Relaxed point defects in BiSc4Se3 (Pmmm)

Each is one defect in a periodic cell, named by the atoms that it adds and removes. Nearby atoms may have rearranged, and its site needn't be the most stable one. Unless it was free, the lattice is the bulk crystal's, which may come from another functional.

One Sc vacancy (Bi6Sc23Se18), relaxed in r2SCAN:
47
Lattice="0 5.6266 -7.9523 0 0 -15.9046 -11.8517 0 0" pbc="T T T"
Se 0 5.6 -19.881
Se -9.885 2.813 -17.909
Se -5.926 2.813 -17.937
Se -1.967 2.813 -17.909
Sc -7.888 2.813 -15.903
Sc -3.964 2.813 -15.903
Sc 0 2.813 -15.848
Se -9.838 2.813 -13.92
Se -5.926 2.813 -13.882
Se -2.014 2.813 -13.92
Sc -9.885 0.017 -13.744
Sc -5.926 0.012 -13.74
Sc -1.967 0.017 -13.744
Sc -9.885 5.61 -13.744
Sc -5.926 5.614 -13.74
Sc -1.967 5.61 -13.744
Se -7.909 0 -11.928
Se -3.943 0 -11.928
Sc -7.93 2.813 -11.928
Sc -3.922 2.813 -11.928
Sc -9.885 0.017 -10.113
Sc -5.926 0.012 -10.117
Sc -1.967 0.017 -10.113
Sc -9.885 5.61 -10.113
Sc -5.926 5.614 -10.117
Sc -1.967 5.61 -10.113
Se -5.926 2.813 -9.975
Se -9.838 2.813 -9.937
Se -2.014 2.813 -9.937
Bi -7.902 0 -7.952
Bi -3.949 0 -7.952
Bi 0 0 -7.952
Sc -7.888 2.813 -7.953
Sc -3.964 2.813 -7.953
Sc 0 2.813 -8.008
Se -9.885 2.813 -5.948
Se -5.926 2.813 -5.92
Se -1.967 2.813 -5.948
Se -7.909 0 -3.976
Se -3.943 0 -3.976
Se 0 0.027 -3.976
Sc -7.928 2.813 -3.976
Sc -3.924 2.813 -3.976
Sc 0 2.813 -3.976
Bi -7.902 0 0
Bi -3.949 0 0
Bi 0 0 0

One Se vacancy (Bi6Sc24Se17), relaxed in r2SCAN:
47
Lattice="0 5.6266 -7.9523 0 0 -15.9046 -11.8517 0 0" pbc="T T T"
Sc -9.924 5.556 -21.683
Sc -5.93 5.596 -21.712
Sc -11.85 2.813 -19.857
Se -0.026 5.587 -19.848
Sc -1.987 5.611 -18.057
Se -5.882 2.813 -17.962
Se -2.049 2.813 -17.995
Sc -5.944 5.61 -18.04
Se -9.844 2.813 -17.88
Sc -7.737 2.813 -15.988
Bi -7.929 0.004 -15.893
Bi -3.947 0.002 -15.896
Bi -0.011 0.144 -15.914
Sc -3.919 2.813 -15.895
Bi -0.011 5.483 -15.914
Bi -7.929 5.623 -15.893
Bi -3.947 5.625 -15.896
Sc -10.884 2.813 -15.012
Se -1.932 2.813 -13.874
Se -5.945 2.813 -13.848
Sc -1.953 0.028 -13.741
Sc -1.953 5.599 -13.741
Sc -8.621 2.813 -12.655
Se -7.908 0.047 -11.939
Se -3.963 0.008 -11.929
Sc -11.838 2.813 -11.898
Sc -3.906 2.813 -11.892
Se -7.908 5.58 -11.939
Se -3.963 5.619 -11.929
Sc -9.889 0.014 -10.107
Sc -9.889 5.613 -10.107
Se -9.84 2.813 -10.008
Se -5.887 2.813 -9.946
Se -1.948 2.813 -9.932
Sc -11.828 2.813 -7.944
Sc -7.881 2.813 -7.947
Sc -3.942 2.813 -7.939
Se -5.944 2.813 -5.964
Se -9.885 2.813 -5.926
Se -1.958 2.813 -5.938
Sc -5.93 0.031 -5.808
Sc -9.924 0.071 -5.779
Sc -7.899 2.813 -3.98
Sc -3.987 2.813 -4.028
Se -0.026 0.04 -3.944
Sc -1.987 0.016 -2.152
Sc -5.944 0.017 -2.135
